Relaxed structures from a DFT study of C on O's site next to Zr on Hf's site in HfO2 (P21/c); at a 3-fold site of O

They can include metastable forms, forms that only their symmetry keeps from distorting, and reference structures, such as a clean host or a free molecule. Many lattices were held, and may come from another functional. Learned potentials proposed many of the starting structures, and made any amorphous part.

A supercell with the defect (1 C, 31 Hf, 63 O and 1 Zr atoms, charge +3, net moment 1 μB), relaxed in r2SCAN:
96
Lattice="1.7293 0 -10.4475 9.3624 0 5.2101 -5.1136 -10.3633 0.0068" pbc="T T T"
Hf 0.371 -2.41 -9.38
Zr -2.574 -10.282 -8.908
O -1.315 -8.461 -8.703
O -0.639 -5.894 -8.747
O 4.34 -0.78 -8.6
O 1.174 -9.01 -7.925
O 1.04 -3.834 -7.912
O 1.614 -6.502 -7.739
O 1.563 -1.329 -7.713
C -1.254 -8.635 -7.328
O 3.366 -4.277 -7.026
Hf 0.023 -5.338 -6.829
Hf 5.072 -5.348 -6.754
Hf 5.203 -0.235 -6.729
O -1.08 -7.445 -6.585
Hf 2.235 -7.999 -6.299
Hf 2.207 -2.786 -6.266
Hf 7.311 -2.831 -6.319
O 3.951 -6.913 -6.038
O 3.876 -1.588 -6.008
O 0.666 -9.144 -5.3
O 5.929 -9.083 -5.291
O 0.635 -3.929 -5.336
O 5.719 -3.922 -5.334
O 0.942 -6.461 -5.173
O 6.268 -6.441 -5.13
O 1.093 -1.251 -5.105
O 6.255 -1.279 -5.123
O -2.189 -8.688 -4.537
O 2.96 -8.635 -4.395
O 2.933 -3.444 -4.405
O 7.998 -3.417 -4.384
Hf -0.444 -7.667 -4.116
Hf 4.666 -7.542 -4.141
Hf -0.464 -2.402 -4.131
Hf 4.661 -2.361 -4.125
Hf -3.37 -10.172 -3.668
Hf 1.781 -10.178 -3.687
Hf 1.72 -4.979 -3.724
Hf 6.885 -4.99 -3.71
O -1.657 -6.127 -3.493
O 3.458 -6.037 -3.468
O 3.468 -0.856 -3.39
O 8.636 -0.848 -3.445
O 5.325 -9.071 -2.654
O 0.175 -9.039 -2.716
O 0.149 -3.884 -2.725
O 5.315 -3.846 -2.722
O 0.665 -6.548 -2.531
O 5.744 -6.525 -2.53
O 0.688 -1.352 -2.501
O 5.789 -1.34 -2.508
O 2.467 -9.546 -1.774
O 2.463 -4.326 -1.823
O -2.646 -9.476 -1.742
O 7.554 -4.49 -1.711
Hf 4.184 -5.36 -1.565
Hf -0.903 -5.434 -1.537
Hf 9.287 -0.261 -1.509
Hf 4.207 -0.219 -1.511
Hf 1.324 -7.993 -1.101
Hf 1.313 -2.821 -1.098
Hf 6.417 -2.83 -1.091
Hf 6.17 -7.961 -1.046
O 8.172 -1.816 -0.854
O 3.071 -6.938 -0.85
O 3.023 -1.709 -0.786
O -2.079 -7.005 -0.731
O -0.274 -9.096 -0.088
O 4.779 -9.134 -0.078
O -0.26 -3.94 -0.114
O 4.832 -3.921 -0.109
O 0.281 -6.413 0.077
O 5.347 -6.426 0.086
O 0.217 -1.269 0.101
O 5.364 -1.26 0.099
O 2.022 -8.597 0.824
O 2.045 -3.4 0.82
O 7.151 -3.438 0.829
Hf -1.179 -7.497 1.13
Hf 3.72 -7.54 1.087
Hf 3.789 -2.365 1.078
Hf 0.922 -10.16 1.519
Hf 6.004 -4.953 1.508
Hf 0.906 -4.925 1.512
O 2.616 -5.992 1.779
O 7.77 -0.843 1.775
O 4.421 -9.009 2.493
O 4.44 -3.833 2.498
O 4.899 -6.499 2.675
O 4.939 -1.333 2.716
O 6.726 -4.396 3.432
O 1.682 -9.512 3.454
Hf 8.489 -0.226 3.677
Hf 5.521 -7.895 4.011
O 7.314 -1.767 4.371

A supercell with the defect (1 C, 31 Hf, 63 O and 1 Zr atoms, charge +3, net moment 1 μB), relaxed in HSE06:
96
Lattice="1.7293 0 -10.4475 9.3624 0 5.2101 -5.1136 -10.3633 0.0068" pbc="T T T"
Hf 0.366 -2.409 -9.384
Zr -2.577 -10.283 -8.902
O -1.304 -8.479 -8.689
O -0.644 -5.902 -8.736
O 4.323 -0.796 -8.58
O 1.184 -9.01 -7.93
O 1.048 -3.836 -7.921
O 1.606 -6.5 -7.737
O 1.556 -1.323 -7.706
C -1.252 -8.642 -7.325
O 3.375 -4.26 -7.045
Hf 0.03 -5.33 -6.837
Hf 5.066 -5.346 -6.756
Hf 5.195 -0.237 -6.724
O -1.092 -7.463 -6.591
Hf 2.238 -8.003 -6.301
Hf 2.214 -2.782 -6.265
Hf 7.312 -2.831 -6.32
O 3.936 -6.893 -6.019
O 3.87 -1.58 -5.989
O 0.676 -9.142 -5.303
O 5.951 -9.083 -5.292
O 0.648 -3.924 -5.344
O 5.728 -3.921 -5.342
O 0.921 -6.458 -5.171
O 6.256 -6.442 -5.126
O 1.083 -1.252 -5.098
O 6.244 -1.281 -5.115
O -2.189 -8.692 -4.542
O 2.976 -8.655 -4.417
O 2.944 -3.458 -4.422
O 8.007 -3.432 -4.403
Hf -0.448 -7.671 -4.112
Hf 4.66 -7.536 -4.143
Hf -0.47 -2.4 -4.131
Hf 4.658 -2.361 -4.123
Hf -3.365 -10.171 -3.666
Hf 1.786 -10.178 -3.686
Hf 1.721 -4.976 -3.726
Hf 6.889 -4.988 -3.711
O -1.664 -6.138 -3.479
O 3.444 -6.053 -3.451
O 3.458 -0.87 -3.374
O 8.623 -0.869 -3.426
O 5.333 -9.072 -2.658
O 0.185 -9.04 -2.723
O 0.158 -3.885 -2.733
O 5.325 -3.847 -2.728
O 0.654 -6.547 -2.526
O 5.73 -6.523 -2.525
O 0.678 -1.349 -2.494
O 5.778 -1.338 -2.5
O -2.637 -9.463 -1.758
O 2.478 -9.527 -1.793
O 2.473 -4.306 -1.844
O 7.566 -4.473 -1.729
Hf 4.178 -5.359 -1.567
Hf -0.906 -5.434 -1.539
Hf 9.283 -0.261 -1.509
Hf 4.202 -0.219 -1.51
Hf 1.327 -7.993 -1.1
Hf 1.318 -2.819 -1.098
Hf 6.418 -2.832 -1.09
Hf 6.168 -7.962 -1.048
O 3.058 -6.919 -0.832
O 8.159 -1.795 -0.834
O 3.012 -1.69 -0.767
O -2.087 -6.999 -0.721
O -0.266 -9.093 -0.093
O 4.784 -9.132 -0.083
O -0.249 -3.937 -0.122
O 4.841 -3.919 -0.115
O 0.271 -6.413 0.082
O 5.342 -6.432 0.089
O 0.205 -1.267 0.112
O 5.352 -1.261 0.108
O 2.033 -8.614 0.806
O 7.16 -3.455 0.813
O 2.057 -3.419 0.8
Hf -1.181 -7.494 1.132
Hf 3.716 -7.54 1.085
Hf 3.785 -2.362 1.079
Hf 0.925 -10.158 1.521
Hf 6.008 -4.953 1.508
Hf 0.912 -4.924 1.509
O 2.605 -6.009 1.796
O 7.758 -0.86 1.796
O 4.43 -9.009 2.488
O 4.449 -3.834 2.492
O 4.889 -6.497 2.681
O 4.927 -1.33 2.724
O 1.696 -9.493 3.436
O 6.734 -4.383 3.417
Hf 8.485 -0.228 3.676
Hf 5.523 -7.893 4.006
O 7.304 -1.752 4.388

A supercell with the defect (1 C, 31 Hf, 63 O and 1 Zr atoms, charge +3, net moment 1 μB), relaxed in PBEsol:
96
Lattice="1.7293 0 -10.4475 9.3624 0 5.2101 -5.1136 -10.3633 0.0068" pbc="T T T"
Hf 0.375 -2.404 -9.38
Zr -2.578 -10.278 -8.9
O -1.31 -8.469 -8.699
O -0.643 -5.899 -8.745
O 4.331 -0.784 -8.595
O 1.169 -9.008 -7.923
O 1.04 -3.835 -7.91
O 1.615 -6.502 -7.74
O 1.56 -1.33 -7.715
C -1.25 -8.637 -7.329
O 3.368 -4.278 -7.028
Hf 5.074 -5.353 -6.754
Hf 0.025 -5.341 -6.831
Hf 5.196 -0.238 -6.728
O -1.073 -7.455 -6.586
Hf 2.232 -8.004 -6.299
Hf 2.205 -2.792 -6.266
Hf 7.309 -2.833 -6.319
O 3.947 -6.912 -6.036
O 3.873 -1.592 -6.004
O 0.665 -9.143 -5.298
O 5.935 -9.084 -5.289
O 0.635 -3.93 -5.335
O 5.721 -3.923 -5.332
O 0.939 -6.459 -5.175
O 6.265 -6.441 -5.134
O 1.093 -1.252 -5.106
O 6.253 -1.28 -5.122
O -2.189 -8.687 -4.54
O 2.963 -8.64 -4.4
O 2.936 -3.448 -4.407
O 8.004 -3.421 -4.391
Hf -0.443 -7.664 -4.115
Hf 4.667 -7.539 -4.143
Hf -0.461 -2.396 -4.129
Hf 4.662 -2.357 -4.125
Hf -3.372 -10.166 -3.67
Hf 1.777 -10.174 -3.687
Hf 1.718 -4.976 -3.724
Hf 6.882 -4.985 -3.713
O -1.66 -6.128 -3.487
O 3.456 -6.04 -3.464
O 3.465 -0.857 -3.39
O 8.63 -0.852 -3.441
O 5.323 -9.071 -2.657
O 0.176 -9.039 -2.715
O 0.15 -3.883 -2.722
O 5.315 -3.846 -2.721
O 0.664 -6.549 -2.533
O 5.747 -6.526 -2.534
O 0.687 -1.352 -2.502
O 5.786 -1.34 -2.507
O 2.469 -9.545 -1.777
O 2.467 -4.325 -1.826
O -2.643 -9.473 -1.75
O 7.557 -4.485 -1.717
Hf 4.188 -5.365 -1.565
Hf -0.903 -5.44 -1.538
Hf 9.287 -0.267 -1.509
Hf 4.207 -0.223 -1.51
Hf 1.322 -7.998 -1.102
Hf 1.311 -2.826 -1.098
Hf 6.413 -2.835 -1.091
Hf 6.167 -7.968 -1.048
O 3.069 -6.939 -0.849
O 8.167 -1.812 -0.849
O 3.019 -1.707 -0.783
O -2.082 -7.004 -0.729
O -0.273 -9.096 -0.087
O 4.779 -9.139 -0.077
O -0.259 -3.94 -0.113
O 4.832 -3.92 -0.107
O 0.282 -6.411 0.075
O 5.347 -6.425 0.083
O 0.217 -1.266 0.103
O 5.361 -1.26 0.099
O 2.024 -8.598 0.821
O 2.048 -3.402 0.817
O 7.156 -3.441 0.824
Hf -1.174 -7.492 1.13
Hf 3.722 -7.535 1.085
Hf 3.79 -2.359 1.08
Hf 0.919 -10.155 1.52
Hf 0.904 -4.921 1.511
Hf 6.003 -4.947 1.507
O 2.614 -5.992 1.781
O 7.766 -0.845 1.78
O 4.42 -9.008 2.491
O 4.44 -3.832 2.499
O 4.898 -6.5 2.672
O 4.935 -1.332 2.715
O 1.682 -9.51 3.449
O 6.729 -4.392 3.427
Hf 8.491 -0.229 3.679
Hf 5.518 -7.898 4.009
O 7.312 -1.763 4.375

A supercell with the defect (1 C, 31 Hf, 63 O and 1 Zr atoms, charge +3, net moment 1 μB), relaxed in RPBE:
96
Lattice="1.7293 0 -10.4475 9.3624 0 5.2101 -5.1136 -10.3633 0.0068" pbc="T T T"
Hf 0.376 -2.407 -9.378
Zr -2.572 -10.278 -8.91
O -0.622 -5.87 -8.773
O -1.332 -8.443 -8.719
O 4.355 -0.746 -8.638
O 1.163 -9.005 -7.922
O 1.027 -3.824 -7.899
O 1.629 -6.502 -7.742
O 1.581 -1.329 -7.72
C -1.259 -8.631 -7.341
O 3.349 -4.311 -6.989
Hf 5.079 -5.351 -6.753
Hf 0.017 -5.341 -6.823
Hf 5.195 -0.225 -6.74
O -1.07 -7.443 -6.591
Hf 2.232 -7.995 -6.297
Hf 2.201 -2.788 -6.265
Hf 7.308 -2.827 -6.317
O 3.982 -6.955 -6.075
O 3.877 -1.595 -6.035
O 0.649 -9.146 -5.297
O 5.913 -9.085 -5.282
O 0.62 -3.938 -5.325
O 5.705 -3.925 -5.324
O 0.959 -6.461 -5.18
O 6.286 -6.439 -5.134
O 6.264 -1.274 -5.134
O 1.105 -1.248 -5.112
O -2.193 -8.681 -4.529
O 2.929 -8.595 -4.357
O 2.913 -3.415 -4.372
O 7.975 -3.381 -4.346
Hf -0.443 -7.663 -4.117
Hf 4.67 -7.549 -4.141
Hf -0.459 -2.403 -4.13
Hf 4.664 -2.359 -4.127
Hf -3.373 -10.173 -3.666
Hf 1.775 -10.179 -3.689
Hf 1.72 -4.983 -3.723
Hf 6.883 -4.991 -3.707
O -1.644 -6.104 -3.518
O 3.484 -6.003 -3.504
O 8.662 -0.806 -3.483
O 3.485 -0.831 -3.414
O 5.313 -9.074 -2.652
O 0.162 -9.037 -2.708
O 0.135 -3.881 -2.715
O 5.303 -3.843 -2.713
O 0.679 -6.552 -2.54
O 5.759 -6.531 -2.539
O 0.701 -1.359 -2.508
O 5.803 -1.345 -2.517
O 2.44 -4.366 -1.786
O 2.44 -9.588 -1.737
O -2.663 -9.502 -1.713
O 7.528 -4.533 -1.672
Hf 4.191 -5.362 -1.564
Hf -0.902 -5.434 -1.537
Hf 9.288 -0.264 -1.511
Hf 4.21 -0.221 -1.51
Hf 1.324 -7.995 -1.102
Hf 1.309 -2.824 -1.096
Hf 6.416 -2.832 -1.092
Hf 6.169 -7.968 -1.046
O 3.1 -6.981 -0.888
O 8.202 -1.862 -0.896
O -2.062 -7.024 -0.753
O 3.044 -1.745 -0.818
O -0.285 -9.102 -0.081
O 4.768 -9.142 -0.068
O -0.275 -3.945 -0.103
O 4.817 -3.925 -0.099
O 0.298 -6.409 0.069
O 5.361 -6.42 0.081
O 0.232 -1.262 0.093
O 5.38 -1.258 0.089
O 1.997 -8.558 0.859
O 2.017 -3.36 0.859
O 7.132 -3.403 0.861
Hf -1.171 -7.497 1.123
Hf 3.724 -7.538 1.087
Hf 3.791 -2.365 1.078
Hf 0.921 -10.162 1.517
Hf 6.002 -4.95 1.508
Hf 0.902 -4.924 1.516
O 2.643 -5.952 1.743
O 7.796 -0.806 1.739
O 4.407 -9.006 2.501
O 4.426 -3.827 2.508
O 4.915 -6.505 2.667
O 4.946 -1.334 2.706
O 1.654 -9.552 3.492
O 6.705 -4.423 3.463
Hf 8.493 -0.223 3.679
Hf 5.521 -7.9 4.018
O 7.337 -1.801 4.339
